Relaxed structures: In0.625Ga0.375As/In0.4375Al0.375Ga0.1875As on InP(001)

Each layer is strained to the substrate's lattice, and an alloy is one quasirandom cell.

A superlattice of the two layers (Al11As48Ga11In26), relaxed in r2SCAN:
96
Lattice="8.3226 0 0 0 8.3226 0 0 0 35.2915" pbc="T T T"
Ga 4.176 4.175 0.686
In 8.316 4.178 0.688
In 4.171 8.308 0.697
In 8.312 8.305 0.69
As 2.192 4.161 2.14
As 6.136 4.183 2.147
As 2.078 0.003 2.26
As 6.244 8.311 2.268
In 2.122 2.121 3.786
In 6.205 2.124 3.755
In 2.123 6.204 3.787
In 6.205 6.206 3.786
As 8.304 2.191 5.298
As 8.312 6.136 5.309
As 4.185 2.081 5.411
As 4.178 6.246 5.423
Ga 8.28 4.161 6.748
Ga 4.2 0.004 6.778
In 8.28 0.005 6.757
Ga 4.189 4.161 6.761
As 2.072 4.162 8.029
As 2.182 0.003 8.137
As 6.233 4.163 8.197
As 6.136 0.002 8.306
In 2.112 2.12 9.636
Ga 6.202 2.118 9.637
In 2.113 6.206 9.637
Ga 6.202 6.209 9.638
As 8.222 2.082 11.031
As 8.221 6.245 11.035
As 4.256 2.186 11.146
As 4.257 6.14 11.151
In 4.197 0.004 12.615
In 8.282 0.004 12.61
Ga 4.21 4.16 12.606
In 8.293 4.161 12.605
As 2.195 4.159 14.025
As 2.078 0.004 14.144
As 6.141 4.15 14.1
As 6.242 0.014 14.22
In 2.122 2.119 15.682
In 6.204 2.121 15.74
In 2.125 6.205 15.671
In 6.206 6.206 15.693
As 0.017 2.19 17.239
As 8.322 6.128 17.204
As 4.17 6.242 17.324
As 4.146 2.08 17.358
Al 4.175 4.175 18.674
Al 8.309 4.174 18.666
Al 4.176 8.307 18.681
In 8.304 8.307 18.67
As 2.082 4.241 19.983
As 6.241 4.15 20.065
As 2.186 8.24 20.094
As 6.131 0.014 20.176
In 2.115 2.114 21.521
Al 6.209 2.114 21.517
Ga 2.117 6.206 21.458
Al 6.216 6.212 21.457
As 0.004 6.237 22.746
As 8.223 2.076 22.914
As 4.169 6.13 22.859
As 4.265 2.186 23.029
Al 4.176 4.218 24.406
In 8.309 4.217 24.407
In 4.176 8.262 24.406
In 8.31 8.256 24.407
As 2.188 4.257 25.854
As 6.133 4.273 25.877
As 2.082 8.223 25.969
As 6.242 8.218 25.993
In 2.117 2.112 27.38
In 6.205 2.117 27.384
Ga 2.117 6.205 27.371
Ga 6.211 6.208 27.375
As 8.313 6.129 28.694
As 4.177 6.235 28.805
As 0.001 2.184 28.897
As 4.158 2.076 29.011
Al 4.18 4.209 30.248
Al 8.303 4.215 30.24
In 8.298 8.259 30.249
Al 4.18 8.265 30.254
As 2.081 4.282 31.55
As 6.241 4.189 31.643
As 2.187 8.204 31.663
As 6.127 8.304 31.757
In 2.114 2.116 33.036
Al 6.21 2.117 33.047
Ga 2.12 6.205 33.075
Al 6.217 6.212 33.082
As 8.226 2.08 34.43
As 0.008 6.241 34.372
As 4.258 2.184 34.542
As 4.166 6.139 34.486
